Relaxed surfaces of Sc2Ti2N3 (R-3m)

Miller indices refer to the conventional cell with roughly a = 3.1 Å, c = 29.5 Å. A slab's termination, or an adsorbate's site, needn't be the most stable one. Unless it was free, the lattice is the bulk crystal's, which may come from another functional.

A (10-17) slab (15 N, 10 Sc and 10 Ti atoms), relaxed in r2SCAN:
35
Lattice="3.0952 0 0 -1.5476 11.7673 0 0 0 24.512" pbc="T T F"
N 0 11.743 7.619
Sc 0 1.66 7.675
N 1.548 3.194 7.657
Ti 1.548 10.479 7.692
Sc 0 4.731 7.786
N 1.548 6.454 7.851
Ti 0 7.756 8.082
Ti 1.548 0.037 9.792
N 0 1.464 9.851
Sc 1.548 3.057 9.917
N 0 4.637 9.935
Sc 1.548 6.173 10.088
N 0 7.84 10.087
Ti 1.548 9.297 10.241
Ti 0 1.443 12
N 1.548 2.866 12.145
Sc 0 4.479 12.195
N 1.548 6.068 12.256
Sc 0 7.658 12.317
N 1.548 9.271 12.367
Ti 0 10.694 12.512
Ti 1.548 2.84 14.271
N 0 4.297 14.425
Sc 1.548 5.964 14.424
N 0 7.5 14.577
Sc 1.548 9.08 14.595
Ti 0 0.333 14.72
N 0 10.673 14.661
Ti 0 4.381 16.43
N 1.548 5.683 16.661
Sc 0 7.406 16.726
Ti 1.548 1.658 16.82
Sc 0 10.477 16.837
N 0 0.394 16.893
N 1.548 8.943 16.855

A (1 0 -1 10) slab (18 N, 12 Sc and 12 Ti atoms), relaxed in r2SCAN:
42
Lattice="3.0952 0 0 0 13.386 0 0 0 25.925" pbc="T T F"
N 1.548 1.51 7.557
Ti 0 2.8 7.638
Sc 0 13.109 7.789
N 1.548 11.588 7.902
Sc 0 10.048 8.18
N 1.548 8.381 8.399
Ti 0 7.114 8.643
N 0 3.195 9.538
Ti 1.548 4.653 9.546
Sc 1.548 1.529 9.829
N 0 13.376 9.908
Sc 1.548 11.802 10.162
N 0 10.22 10.35
Ti 1.548 8.793 10.532
Ti 0 6.448 11.441
N 1.548 4.974 11.535
Sc 0 3.355 11.796
N 1.548 1.778 11.961
Sc 0 0.198 12.171
N 1.548 11.99 12.383
Ti 0 10.555 12.491
Ti 1.548 8.199 13.434
N 0 6.763 13.542
Sc 1.548 5.169 13.754
N 0 3.59 13.964
Sc 1.548 2.012 14.129
N 0 0.393 14.39
Ti 1.548 12.306 14.484
Ti 0 9.961 15.393
N 1.548 8.534 15.575
Sc 0 6.952 15.763
N 1.548 5.377 16.017
Sc 0 3.839 16.096
Ti 0 0.715 16.379
N 1.548 2.173 16.387
Ti 1.548 11.639 17.282
N 0 10.373 17.526
Sc 1.548 8.706 17.745
N 0 7.165 18.023
Sc 1.548 5.645 18.136
Ti 1.548 2.568 18.288
N 0 3.858 18.368
